Relaxed surfaces of RhZnCu4 (Cmmm)

Miller indices refer to the conventional cell with roughly a = 3.7 Å, b = 11.0 Å, c = 3.6 Å. A slab's termination, or an adsorbate's site, needn't be the most stable one. Unless it was free, the lattice is the bulk crystal's, which may come from another functional.

A (131) slab with C added as an adsorbate (CCu16Rh4Zn4), relaxed in RPBE with the first 12 atoms held:
25
Lattice="5.2672 0 0 1.2368 6.8933 0 0 0 20.876" pbc="T T F"
Zn 1.323 5.38 5.888
Cu 1.377 0.782 6.008
Cu 4.015 0.788 5.951
Cu 2.688 3.019 5.96
Cu 5.275 3.024 5.965
Rh 3.958 5.373 6.062
Cu 2.71 1.529 8.074
Cu 5.314 1.543 8.076
Rh 1.354 3.888 8.086
Cu 2.638 6.198 8.149
Cu 5.284 6.219 8.148
Zn 3.986 3.873 8.157
Cu 0.103 0.037 10.215
Cu 2.742 0.055 10.207
Zn 1.398 2.377 10.188
Rh 4.029 2.37 10.346
Cu 2.672 4.72 10.305
Cu 5.342 4.7 10.305
Zn 4.068 0.772 12.437
Rh 1.439 0.863 12.39
Cu 1.389 5.469 12.431
Cu 4.015 5.457 12.359
Cu 2.763 3.273 12.508
Cu 5.34 3.271 12.496
C 1.418 2.284 13.459

A (131) slab with C added as an adsorbate (CCu16Rh4Zn4), relaxed in RPBE with the first 12 atoms held:
25
Lattice="5.2672 0 0 1.2368 6.8933 0 0 0 20.876" pbc="T T F"
Zn 1.323 5.38 5.888
Cu 1.377 0.782 6.008
Cu 4.015 0.788 5.951
Cu 2.688 3.019 5.96
Cu 5.275 3.024 5.965
Rh 3.958 5.373 6.062
Cu 2.71 1.529 8.074
Cu 5.314 1.543 8.076
Rh 1.354 3.888 8.086
Cu 2.638 6.198 8.149
Cu 5.284 6.219 8.148
Zn 3.986 3.873 8.157
Cu 0.104 0.017 10.236
Cu 2.732 0.032 10.237
Zn 1.383 2.378 10.184
Rh 4.01 2.354 10.271
Cu 2.674 4.705 10.313
Cu 5.339 4.696 10.34
Rh 1.421 0.778 12.432
Zn 4.07 0.842 12.415
Cu 2.682 3.107 12.431
Cu 5.379 3.127 12.429
Cu 4.055 5.299 12.457
Cu 1.366 5.322 12.56
C 2.778 6.262 13.524

A (131) slab with C added as an adsorbate (CCu16Rh4Zn4), relaxed in RPBE with the first 12 atoms held:
25
Lattice="5.2672 0 0 1.2368 6.8933 0 0 0 20.876" pbc="T T F"
Zn 1.323 5.38 5.888
Cu 1.377 0.782 6.008
Cu 4.015 0.788 5.951
Cu 2.688 3.019 5.96
Cu 5.275 3.024 5.965
Rh 3.958 5.373 6.062
Cu 2.71 1.529 8.074
Cu 5.314 1.543 8.076
Rh 1.354 3.888 8.086
Cu 2.638 6.198 8.149
Cu 5.284 6.219 8.148
Zn 3.986 3.873 8.157
Cu 0.072 0.035 10.243
Cu 2.739 0.073 10.246
Zn 1.385 2.356 10.209
Rh 4.023 2.378 10.335
Cu 2.64 4.741 10.335
Cu 5.353 4.725 10.299
C 4.026 3.901 11.562
Rh 1.378 0.874 12.327
Cu 1.343 5.479 12.54
Cu 3.958 5.556 12.534
Cu 2.611 3.126 12.646
Zn 4.029 0.82 12.655
Cu 5.418 3.137 12.659
